Relaxed structures from a DFT study of Ta at the coincidence interface of Mo(110) with Ta-terminated WC-type TaN(0001)

They can include metastable forms and reference structures, such as a clean host or a free molecule. Learned potentials proposed many of the starting structures, and made any amorphous part.

A periodic cell (Mo89N42Ta57), relaxed in r2SCAN with the first 43 atoms held:
188
Lattice="0 7.7175 0 -13.6428 0 0 -0.8689 -1.413 24.5561" pbc="T T T"
Mo -1.758 2.197 0.004
N -2.921 0.584 20.647
N -0.978 2.755 20.648
N -3.889 3.339 20.65
N -1.952 5.534 20.647
N -7.773 -1.166 20.66
N -10.701 -0.664 20.681
N -13.643 -0.034 20.654
N -5.828 1.098 20.654
N -8.746 1.564 20.668
N -11.68 2.104 20.679
N -6.8 3.826 20.656
N -9.723 4.302 20.677
N -12.662 4.89 20.669
N -4.857 6.083 20.653
Ta -3.247 -0.994 22.13
Ta -6.16 -0.54 22.134
Ta -9.056 -0.163 22.14
Ta -11.999 0.39 22.127
Ta -1.297 1.133 22.113
Ta -4.219 1.757 22.135
Ta -7.124 2.152 22.134
Ta -10.029 2.562 22.143
Ta -12.984 3.204 22.12
Ta -2.275 3.939 22.121
Ta -5.192 4.478 22.135
Ta -8.088 4.849 22.136
Ta -11.01 5.319 22.138
Ta -13.963 6.031 22.116
Mo -5.319 0.777 24.472
Mo -13.533 0.854 24.507
Mo -8.064 0.914 24.455
Mo -10.793 0.975 24.521
Mo -3.522 3.332 24.538
Mo -14.448 3.413 24.513
Mo -6.231 3.389 24.458
Mo -11.696 3.512 24.545
Mo -8.98 3.528 24.464
Mo -4.416 5.9 24.501
Mo -12.614 6.034 24.532
Mo -7.147 6.01 24.453
Mo -1.721 5.962 24.546
Mo -9.89 6.125 24.488
Mo -8.099 1.007 2.144
Mo -5.383 0.978 2.135
Mo -6.289 3.561 2.131
Mo -7.193 6.145 2.133
Mo -4.479 6.114 2.149
Mo -13.56 0.98 2.215
Mo -10.832 1.011 2.18
Mo -2.658 0.961 2.176
Mo -3.569 3.537 2.166
Mo -0.826 3.541 2.2
Mo -11.745 3.576 2.199
Mo -9.005 3.584 2.156
Mo -12.654 6.137 2.212
Mo -1.74 6.107 2.187
Mo -9.916 6.157 2.169
Mo -12.646 2.271 4.406
Mo -9.912 2.278 4.399
Mo -7.196 2.275 4.379
Mo -4.479 2.263 4.381
Mo -1.748 2.266 4.404
Mo -13.564 4.844 4.407
Mo -10.82 4.848 4.402
Mo -8.102 4.849 4.389
Mo -5.386 4.841 4.38
Mo -2.66 4.833 4.392
Mo -11.731 7.417 4.407
Mo -9.005 7.425 4.391
Mo -6.293 7.417 4.379
Mo -3.569 7.406 4.386
Mo -0.837 7.415 4.404
Mo -13.553 0.981 6.624
Mo -10.819 0.987 6.632
Mo -8.1 0.981 6.642
Mo -5.382 0.971 6.63
Mo -2.661 0.978 6.617
Mo -6.289 3.546 6.637
Mo -3.569 3.548 6.619
Mo -11.73 3.559 6.626
Mo -9.002 3.557 6.636
Mo -0.833 3.554 6.617
Mo -12.645 6.129 6.62
Mo -9.913 6.132 6.642
Mo -7.193 6.123 6.639
Mo -4.477 6.116 6.624
Mo -1.747 6.125 6.618
Mo -3.56 -0.338 8.842
Mo -0.835 -0.314 8.805
Mo -1.737 2.247 8.816
Mo -12.656 2.277 8.821
Mo -13.564 4.846 8.822
Mo -2.646 4.813 8.83
Mo -10.811 4.875 8.841
Mo -11.735 -0.286 8.852
Mo -8.993 -0.295 8.881
Mo -6.285 -0.323 8.879
Mo -4.474 2.237 8.851
Mo -9.906 2.281 8.878
Mo -7.185 2.254 8.884
Mo -8.091 4.844 8.889
Mo -5.381 4.813 8.864
Mo -2.667 0.906 11.024
Mo -3.567 3.45 11.031
Mo -12.649 6.195 11.042
Mo -5.355 0.871 11.1
Mo -13.557 0.981 11.067
Mo -8.087 0.99 11.129
Mo -10.81 1.056 11.07
Mo -6.264 3.473 11.121
Mo -0.852 3.528 11.093
Ta -11.72 3.63 11.06
Mo -8.983 3.605 11.119
Mo -4.461 6.004 11.066
Mo -7.171 6.092 11.129
Mo -1.75 6.09 11.063
Mo -9.922 6.22 11.108
Ta -10.033 2.585 13.449
Ta -6.168 -0.504 13.46
Ta -9.06 -0.131 13.455
Ta -12.004 0.394 13.461
Ta -1.31 1.109 13.475
Ta -4.229 1.773 13.459
Ta -7.132 2.189 13.461
Ta -13.018 3.185 13.497
Ta -2.291 3.929 13.479
Ta -5.201 4.507 13.458
Ta -8.097 4.887 13.458
Ta -11.011 5.343 13.458
Ta -13.967 6 13.475
Ta -3.257 6.725 13.466
N -10.706 -0.655 14.913
N -13.645 -0.044 14.929
N -2.93 0.587 14.947
N -5.833 1.113 14.941
N -8.752 1.582 14.929
N -11.683 2.105 14.917
N -0.986 2.748 14.948
N -3.898 3.346 14.947
N -6.805 3.843 14.939
N -9.728 4.315 14.919
N -12.664 4.884 14.924
N -1.958 5.533 14.945
N -4.865 6.094 14.943
N -7.777 6.57 14.937
Ta -10.062 2.684 16.35
Ta -6.166 -0.563 16.355
Ta -9.088 -0.062 16.351
Ta -12.012 0.485 16.35
Ta -1.296 1.085 16.357
Ta -4.22 1.661 16.357
Ta -7.14 2.176 16.354
Ta -12.986 3.254 16.358
Ta -2.272 3.856 16.36
Ta -5.194 4.41 16.356
Ta -8.113 4.914 16.353
Ta -11.037 5.439 16.35
Ta -13.962 6.029 16.354
Ta -3.246 6.621 16.357
N -10.71 -0.62 17.796
N -13.635 -0.037 17.795
N -2.918 0.552 17.797
N -5.838 1.087 17.798
N -8.761 1.595 17.797
N -11.684 2.142 17.797
N -0.968 2.736 17.797
N -3.892 3.309 17.798
N -6.812 3.829 17.798
N -9.735 4.343 17.797
N -12.659 4.91 17.797
N -1.942 5.506 17.797
N -4.865 6.06 17.798
N -7.786 6.569 17.797
Ta -3.243 -1.099 19.238
Ta -6.163 -0.571 19.24
Ta -9.086 -0.069 19.244
Ta -12.009 0.484 19.242
Ta -1.293 1.087 19.235
Ta -4.217 1.656 19.239
Ta -7.137 2.168 19.241
Ta -10.06 2.679 19.245
Ta -12.984 3.256 19.241
Ta -2.269 3.856 19.237
Ta -5.19 4.405 19.24
Ta -8.111 4.906 19.242
Ta -11.035 5.436 19.245
Ta -13.96 6.031 19.238

A periodic cell (Mo89N42Ta57), relaxed in r2SCAN with the first 43 atoms held:
188
Lattice="0 7.7175 0 -13.6428 0 0 -0.8689 -1.413 24.5561" pbc="T T T"
Mo -1.758 2.197 0.004
N -2.921 0.584 20.647
N -0.978 2.755 20.648
N -3.889 3.339 20.65
N -1.952 5.534 20.647
N -7.773 -1.166 20.66
N -10.701 -0.664 20.681
N -13.643 -0.034 20.654
N -5.828 1.098 20.654
N -8.746 1.564 20.668
N -11.68 2.104 20.679
N -6.8 3.826 20.656
N -9.723 4.302 20.677
N -12.662 4.89 20.669
N -4.857 6.083 20.653
Ta -3.247 -0.994 22.13
Ta -6.16 -0.54 22.134
Ta -9.056 -0.163 22.14
Ta -11.999 0.39 22.127
Ta -1.297 1.133 22.113
Ta -4.219 1.757 22.135
Ta -7.124 2.152 22.134
Ta -10.029 2.562 22.143
Ta -12.984 3.204 22.12
Ta -2.275 3.939 22.121
Ta -5.192 4.478 22.135
Ta -8.088 4.849 22.136
Ta -11.01 5.319 22.138
Ta -13.963 6.031 22.116
Mo -5.319 0.777 24.472
Mo -13.533 0.854 24.507
Mo -8.064 0.914 24.455
Mo -10.793 0.975 24.521
Mo -3.522 3.332 24.538
Mo -14.448 3.413 24.513
Mo -6.231 3.389 24.458
Mo -11.696 3.512 24.545
Mo -8.98 3.528 24.464
Mo -4.416 5.9 24.501
Mo -12.614 6.034 24.532
Mo -7.147 6.01 24.453
Mo -1.721 5.962 24.546
Mo -9.89 6.125 24.488
Mo -8.102 1.01 2.144
Mo -5.385 0.981 2.138
Mo -6.291 3.564 2.131
Mo -7.196 6.148 2.135
Mo -13.561 0.983 2.214
Mo -10.833 1.014 2.181
Mo -2.657 0.964 2.176
Mo -3.571 3.539 2.165
Mo -0.825 3.544 2.2
Mo -11.746 3.579 2.199
Mo -9.006 3.586 2.158
Mo -12.655 6.141 2.214
Mo -4.479 6.118 2.15
Mo -1.741 6.11 2.188
Mo -9.919 6.161 2.168
Mo -12.647 2.277 4.406
Mo -9.917 2.285 4.402
Mo -7.201 2.282 4.385
Mo -4.48 2.267 4.38
Mo -1.75 2.27 4.402
Mo -13.565 4.848 4.407
Mo -5.39 4.846 4.377
Mo -2.659 4.837 4.392
Mo -10.823 4.854 4.405
Mo -8.108 4.859 4.386
Mo -11.734 7.424 4.406
Mo -9.01 7.433 4.395
Mo -6.3 7.425 4.379
Mo -3.572 7.409 4.389
Mo -0.837 7.419 4.407
Mo -13.556 0.99 6.624
Mo -10.827 0.997 6.642
Mo -8.111 0.989 6.644
Mo -5.388 0.979 6.629
Mo -2.658 0.988 6.614
Mo -6.302 3.546 6.621
Mo -11.735 3.569 6.636
Mo -9.015 3.564 6.645
Mo -3.571 3.555 6.617
Mo -0.827 3.557 6.618
Mo -12.642 6.135 6.628
Mo -9.922 6.145 6.643
Mo -7.203 6.133 6.641
Mo -4.474 6.135 6.607
Mo -1.746 6.134 6.617
Mo -3.562 -0.325 8.843
Mo -0.83 -0.295 8.81
Mo -12.654 2.297 8.846
Mo -1.734 2.259 8.818
Mo -2.625 4.823 8.83
Mo -13.571 4.859 8.824
Mo -11.741 -0.276 8.861
Mo -9.014 -0.282 8.897
Mo -6.302 -0.301 8.884
Mo -4.467 2.226 8.85
Mo -9.918 2.289 8.884
Mo -7.197 2.263 8.895
Ta -5.385 4.821 8.868
Mo -10.821 4.869 8.873
Mo -8.128 4.852 8.898
Mo -2.661 0.927 11.033
Mo -3.571 3.464 11.034
Mo -12.646 6.189 11.042
Mo -5.359 0.876 11.105
Mo -13.567 0.999 11.068
Mo -8.103 0.997 11.136
Mo -10.839 1.101 11.091
Mo -6.275 3.469 11.137
Mo -0.835 3.545 11.087
Mo -9.017 3.618 11.134
Mo -11.739 3.661 11.056
Mo -4.45 6.021 11.088
Mo -7.182 6.095 11.136
Mo -1.746 6.104 11.065
Mo -9.934 6.233 11.121
Ta -6.172 -0.503 13.463
Ta -9.062 -0.132 13.457
Ta -11.993 0.369 13.459
Ta -1.3 1.102 13.478
Ta -4.227 1.77 13.461
Ta -7.134 2.19 13.462
Ta -10.031 2.581 13.453
Ta -12.984 3.168 13.471
Ta -2.279 3.92 13.475
Ta -5.201 4.508 13.461
Ta -8.099 4.886 13.462
Ta -11.007 5.317 13.452
Ta -13.965 5.992 13.474
Ta -3.254 6.721 13.469
N -10.7 -0.661 14.916
N -13.64 -0.052 14.929
N -2.927 0.584 14.947
N -5.831 1.113 14.943
N -8.749 1.579 14.934
N -11.679 2.096 14.912
N -0.978 2.743 14.942
N -3.895 3.344 14.947
N -6.803 3.842 14.942
N -9.724 4.312 14.925
N -12.659 4.873 14.917
N -1.955 5.528 14.945
N -4.863 6.093 14.945
N -7.775 6.568 14.94
Ta -12.009 0.479 16.349
Ta -11.035 5.435 16.349
Ta -6.164 -0.565 16.357
Ta -9.086 -0.065 16.353
Ta -1.293 1.082 16.355
Ta -4.217 1.659 16.357
Ta -7.137 2.175 16.356
Ta -10.06 2.681 16.351
Ta -12.984 3.25 16.352
Ta -2.268 3.853 16.357
Ta -5.191 4.409 16.357
Ta -8.111 4.913 16.355
Ta -13.959 6.024 16.353
Ta -3.243 6.618 16.357
N -10.708 -0.623 17.797
N -13.633 -0.04 17.794
N -2.915 0.55 17.797
N -5.836 1.086 17.799
N -8.759 1.593 17.799
N -11.683 2.139 17.796
N -0.965 2.733 17.795
N -3.89 3.308 17.798
N -6.81 3.827 17.799
N -9.734 4.341 17.798
N -12.658 4.907 17.795
N -1.94 5.503 17.796
N -4.863 6.059 17.798
N -7.784 6.568 17.8
Ta -3.242 -1.1 19.238
Ta -6.162 -0.572 19.241
Ta -9.085 -0.07 19.244
Ta -12.008 0.483 19.241
Ta -1.292 1.086 19.235
Ta -4.216 1.655 19.239
Ta -7.136 2.167 19.241
Ta -10.06 2.678 19.245
Ta -12.983 3.255 19.239
Ta -2.267 3.855 19.236
Ta -5.189 4.404 19.24
Ta -8.11 4.905 19.243
Ta -11.035 5.435 19.244
Ta -13.959 6.03 19.237

A periodic cell (Mo89N42Ta57), relaxed in r2SCAN with the first 43 atoms held:
188
Lattice="0 7.7175 0 -13.6428 0 0 -0.8689 -1.413 24.5561" pbc="T T T"
Mo -1.758 2.197 0.004
N -2.921 0.584 20.647
N -0.978 2.755 20.648
N -3.889 3.339 20.65
N -1.952 5.534 20.647
N -7.773 -1.166 20.66
N -10.701 -0.664 20.681
N -13.643 -0.034 20.654
N -5.828 1.098 20.654
N -8.746 1.564 20.668
N -11.68 2.104 20.679
N -6.8 3.826 20.656
N -9.723 4.302 20.677
N -12.662 4.89 20.669
N -4.857 6.083 20.653
Ta -3.247 -0.994 22.13
Ta -6.16 -0.54 22.134
Ta -9.056 -0.163 22.14
Ta -11.999 0.39 22.127
Ta -1.297 1.133 22.113
Ta -4.219 1.757 22.135
Ta -7.124 2.152 22.134
Ta -10.029 2.562 22.143
Ta -12.984 3.204 22.12
Ta -2.275 3.939 22.121
Ta -5.192 4.478 22.135
Ta -8.088 4.849 22.136
Ta -11.01 5.319 22.138
Ta -13.963 6.031 22.116
Mo -5.319 0.777 24.472
Mo -13.533 0.854 24.507
Mo -8.064 0.914 24.455
Mo -10.793 0.975 24.521
Mo -3.522 3.332 24.538
Mo -14.448 3.413 24.513
Mo -6.231 3.389 24.458
Mo -11.696 3.512 24.545
Mo -8.98 3.528 24.464
Mo -4.416 5.9 24.501
Mo -12.614 6.034 24.532
Mo -7.147 6.01 24.453
Mo -1.721 5.962 24.546
Mo -9.89 6.125 24.488
Mo -8.1 1.009 2.146
Mo -5.385 0.98 2.137
Mo -6.291 3.563 2.131
Mo -7.196 6.147 2.134
Mo -13.559 0.982 2.213
Mo -10.833 1.012 2.181
Mo -2.657 0.962 2.177
Mo -3.571 3.539 2.166
Mo -0.827 3.543 2.201
Mo -11.746 3.578 2.199
Mo -9.008 3.585 2.157
Mo -12.655 6.139 2.214
Mo -4.48 6.117 2.151
Mo -1.739 6.11 2.186
Mo -9.918 6.159 2.168
Mo -12.647 2.274 4.406
Mo -9.916 2.283 4.401
Mo -7.204 2.281 4.381
Mo -4.482 2.267 4.378
Mo -1.747 2.266 4.4
Mo -13.563 4.846 4.407
Mo -5.393 4.845 4.379
Mo -2.661 4.836 4.396
Mo -10.823 4.851 4.404
Mo -8.105 4.855 4.388
Mo -11.731 7.42 4.405
Mo -9.01 7.429 4.396
Mo -6.297 7.421 4.383
Mo -3.569 7.406 4.385
Mo -0.836 7.416 4.406
Mo -13.552 0.982 6.619
Mo -10.827 0.996 6.643
Mo -8.109 0.984 6.644
Mo -5.395 0.966 6.615
Mo -2.66 0.981 6.615
Mo -11.733 3.563 6.635
Mo -9.014 3.565 6.644
Mo -6.297 3.553 6.638
Mo -3.565 3.562 6.601
Mo -0.828 3.559 6.619
Mo -12.642 6.133 6.627
Mo -9.918 6.137 6.646
Mo -7.204 6.127 6.642
Mo -4.481 6.12 6.621
Mo -1.743 6.13 6.616
Mo -3.552 -0.353 8.841
Mo -0.827 -0.306 8.812
Mo -12.658 2.29 8.844
Mo -1.715 2.255 8.816
Mo -2.647 4.819 8.832
Mo -13.564 4.858 8.823
Mo -11.736 -0.277 8.862
Mo -9.01 -0.295 8.894
Mo -6.292 -0.324 8.884
Ta -4.475 2.237 8.853
Mo -9.911 2.288 8.885
Mo -7.221 2.262 8.894
Mo -8.107 4.848 8.901
Mo -5.395 4.832 8.868
Mo -10.825 4.862 8.872
Mo -2.669 0.919 11.031
Mo -12.645 6.182 11.045
Mo -5.366 0.859 11.116
Mo -13.561 0.989 11.073
Mo -8.098 0.993 11.137
Mo -10.836 1.097 11.087
Mo -6.267 3.474 11.127
Mo -3.552 3.46 11.056
Mo -0.832 3.541 11.086
Mo -9.018 3.617 11.134
Mo -11.736 3.65 11.054
Mo -4.461 6.008 11.07
Mo -7.186 6.088 11.135
Mo -1.745 6.1 11.065
Mo -9.929 6.224 11.117
Ta -6.171 -0.504 13.461
Ta -9.063 -0.133 13.457
Ta -11.995 0.373 13.46
Ta -1.304 1.109 13.476
Ta -4.228 1.776 13.461
Ta -7.136 2.191 13.463
Ta -10.033 2.581 13.453
Ta -12.985 3.175 13.472
Ta -2.279 3.927 13.48
Ta -5.203 4.507 13.461
Ta -8.098 4.883 13.46
Ta -11.009 5.32 13.452
Ta -13.966 5.999 13.475
Ta -3.258 6.721 13.467
N -10.702 -0.66 14.915
N -13.642 -0.047 14.929
N -2.928 0.586 14.946
N -5.833 1.114 14.943
N -8.75 1.579 14.934
N -11.68 2.099 14.912
N -0.979 2.746 14.942
N -3.895 3.346 14.947
N -6.804 3.842 14.942
N -9.725 4.313 14.924
N -12.659 4.877 14.918
N -1.955 5.531 14.947
N -4.863 6.094 14.944
N -7.777 6.569 14.939
Ta -12.01 0.481 16.349
Ta -11.036 5.436 16.349
Ta -6.165 -0.564 16.356
Ta -9.086 -0.064 16.353
Ta -1.294 1.084 16.355
Ta -4.219 1.66 16.356
Ta -7.138 2.175 16.356
Ta -10.061 2.682 16.351
Ta -12.985 3.252 16.352
Ta -2.269 3.855 16.358
Ta -5.192 4.41 16.357
Ta -8.112 4.913 16.355
Ta -13.96 6.027 16.353
Ta -3.245 6.62 16.357
N -10.709 -0.622 17.797
N -13.634 -0.038 17.794
N -2.916 0.551 17.797
N -5.837 1.086 17.799
N -8.76 1.594 17.799
N -11.683 2.14 17.796
N -0.966 2.735 17.796
N -3.891 3.309 17.798
N -6.81 3.828 17.799
N -9.735 4.342 17.798
N -12.659 4.908 17.795
N -1.941 5.505 17.797
N -4.864 6.059 17.798
N -7.785 6.569 17.799
Ta -3.242 -1.099 19.238
Ta -6.163 -0.571 19.241
Ta -9.085 -0.07 19.244
Ta -12.009 0.483 19.241
Ta -1.292 1.086 19.235
Ta -4.216 1.656 19.239
Ta -7.136 2.167 19.241
Ta -10.06 2.679 19.245
Ta -12.983 3.256 19.239
Ta -2.268 3.856 19.236
Ta -5.189 4.404 19.24
Ta -8.111 4.906 19.242
Ta -11.035 5.435 19.244
Ta -13.959 6.03 19.237

A periodic cell (Mo89N42Ta57), relaxed in r2SCAN with the first 43 atoms held:
188
Lattice="0 7.7175 0 -13.6428 0 0 -0.8689 -1.413 24.5561" pbc="T T T"
Mo -1.758 2.197 0.004
N -2.921 0.584 20.647
N -0.978 2.755 20.648
N -3.889 3.339 20.65
N -1.952 5.534 20.647
N -7.773 -1.166 20.66
N -10.701 -0.664 20.681
N -13.643 -0.034 20.654
N -5.828 1.098 20.654
N -8.746 1.564 20.668
N -11.68 2.104 20.679
N -6.8 3.826 20.656
N -9.723 4.302 20.677
N -12.662 4.89 20.669
N -4.857 6.083 20.653
Ta -3.247 -0.994 22.13
Ta -6.16 -0.54 22.134
Ta -9.056 -0.163 22.14
Ta -11.999 0.39 22.127
Ta -1.297 1.133 22.113
Ta -4.219 1.757 22.135
Ta -7.124 2.152 22.134
Ta -10.029 2.562 22.143
Ta -12.984 3.204 22.12
Ta -2.275 3.939 22.121
Ta -5.192 4.478 22.135
Ta -8.088 4.849 22.136
Ta -11.01 5.319 22.138
Ta -13.963 6.031 22.116
Mo -5.319 0.777 24.472
Mo -13.533 0.854 24.507
Mo -8.064 0.914 24.455
Mo -10.793 0.975 24.521
Mo -3.522 3.332 24.538
Mo -14.448 3.413 24.513
Mo -6.231 3.389 24.458
Mo -11.696 3.512 24.545
Mo -8.98 3.528 24.464
Mo -4.416 5.9 24.501
Mo -12.614 6.034 24.532
Mo -7.147 6.01 24.453
Mo -1.721 5.962 24.546
Mo -9.89 6.125 24.488
Mo -8.102 1.013 2.146
Mo -5.387 0.984 2.136
Mo -6.292 3.567 2.131
Mo -4.482 6.121 2.149
Mo -7.196 6.151 2.135
Mo -13.563 0.987 2.214
Mo -10.835 1.017 2.182
Mo -2.661 0.967 2.176
Mo -3.573 3.543 2.165
Mo -0.829 3.547 2.199
Mo -11.748 3.582 2.202
Mo -9.007 3.59 2.157
Mo -12.657 6.144 2.215
Mo -1.742 6.114 2.188
Mo -9.919 6.163 2.169
Mo -12.654 2.285 4.405
Mo -9.919 2.29 4.403
Mo -7.204 2.286 4.384
Mo -4.487 2.276 4.381
Mo -1.755 2.28 4.401
Mo -2.666 4.847 4.394
Mo -13.568 4.857 4.41
Mo -10.823 4.858 4.403
Mo -8.108 4.861 4.388
Mo -5.393 4.852 4.381
Mo -11.736 7.429 4.403
Mo -9.01 7.435 4.393
Mo -6.3 7.428 4.381
Mo -3.576 7.417 4.386
Mo -0.844 7.429 4.405
Mo -13.565 1 6.621
Mo -10.823 1.019 6.624
Mo -8.107 1.004 6.645
Mo -5.392 0.988 6.633
Mo -2.673 0.999 6.613
Mo -11.739 3.578 6.631
Mo -9.012 3.578 6.646
Mo -6.299 3.567 6.64
Mo -3.579 3.564 6.619
Mo -0.843 3.567 6.617
Mo -12.656 6.136 6.61
Mo -7.202 6.14 6.641
Mo -4.487 6.136 6.624
Mo -1.758 6.139 6.617
Mo -9.921 6.152 6.645
Mo -3.565 -0.313 8.842
Mo -0.864 -0.285 8.809
Mo -12.674 2.332 8.843
Mo -1.75 2.275 8.817
Mo -2.659 4.832 8.829
Mo -13.578 4.869 8.827
Ta -11.749 -0.254 8.864
Mo -8.992 -0.272 8.895
Mo -6.3 -0.302 8.88
Mo -9.92 2.313 8.889
Mo -7.2 2.284 8.893
Mo -4.485 2.257 8.851
Mo -5.39 4.838 8.862
Mo -10.82 4.868 8.876
Mo -8.103 4.862 8.9
Mo -2.679 0.945 11.037
Mo -3.578 3.482 11.03
Mo -5.368 0.893 11.095
Mo -13.568 1.014 11.067
Mo -8.098 1.015 11.136
Mo -10.842 1.136 11.109
Mo -6.271 3.495 11.121
Mo -9.012 3.637 11.135
Mo -0.852 3.561 11.087
Mo -11.747 3.684 11.065
Mo -4.474 6.036 11.058
Mo -7.18 6.107 11.135
Mo -1.765 6.121 11.073
Mo -12.666 6.209 11.065
Mo -9.932 6.248 11.123
Ta -6.164 -0.5 13.461
Ta -9.055 -0.13 13.46
Ta -11.987 0.358 13.461
Ta -1.295 1.086 13.476
Ta -4.221 1.764 13.461
Ta -7.13 2.195 13.461
Ta -10.025 2.579 13.453
Ta -12.976 3.154 13.468
Ta -2.274 3.902 13.478
Ta -5.193 4.505 13.459
Ta -8.092 4.889 13.461
Ta -10.998 5.314 13.453
Ta -13.961 5.97 13.477
Ta -3.25 6.706 13.469
N -10.695 -0.665 14.917
N -13.635 -0.063 14.927
N -2.923 0.576 14.945
N -5.828 1.111 14.943
N -8.744 1.577 14.935
N -11.674 2.09 14.912
N -0.974 2.732 14.94
N -3.892 3.338 14.947
N -6.799 3.841 14.942
N -9.718 4.311 14.926
N -12.652 4.863 14.916
N -1.951 5.518 14.945
N -4.859 6.089 14.945
N -7.771 6.568 14.941
Ta -12.006 0.474 16.349
Ta -11.031 5.431 16.349
Ta -6.161 -0.567 16.357
Ta -9.082 -0.067 16.354
Ta -1.29 1.076 16.355
Ta -4.214 1.654 16.356
Ta -7.134 2.173 16.356
Ta -10.056 2.678 16.351
Ta -12.98 3.243 16.351
Ta -2.265 3.847 16.358
Ta -5.188 4.405 16.356
Ta -8.107 4.911 16.355
Ta -13.956 6.018 16.353
Ta -3.24 6.613 16.357
N -10.706 -0.625 17.797
N -13.631 -0.043 17.794
N -2.913 0.547 17.796
N -5.834 1.084 17.799
N -8.757 1.592 17.799
N -11.68 2.136 17.796
N -0.963 2.729 17.795
N -3.888 3.305 17.798
N -6.807 3.826 17.799
N -9.732 4.339 17.799
N -12.656 4.903 17.795
N -1.938 5.499 17.796
N -4.861 6.056 17.798
N -7.782 6.566 17.8
Ta -3.241 -1.101 19.238
Ta -6.161 -0.573 19.241
Ta -9.084 -0.071 19.244
Ta -12.007 0.481 19.241
Ta -1.291 1.084 19.235
Ta -4.215 1.654 19.239
Ta -7.135 2.166 19.241
Ta -10.058 2.677 19.246
Ta -12.982 3.253 19.239
Ta -2.266 3.853 19.236
Ta -5.188 4.403 19.24
Ta -8.109 4.904 19.243
Ta -11.033 5.433 19.244
Ta -13.958 6.028 19.237
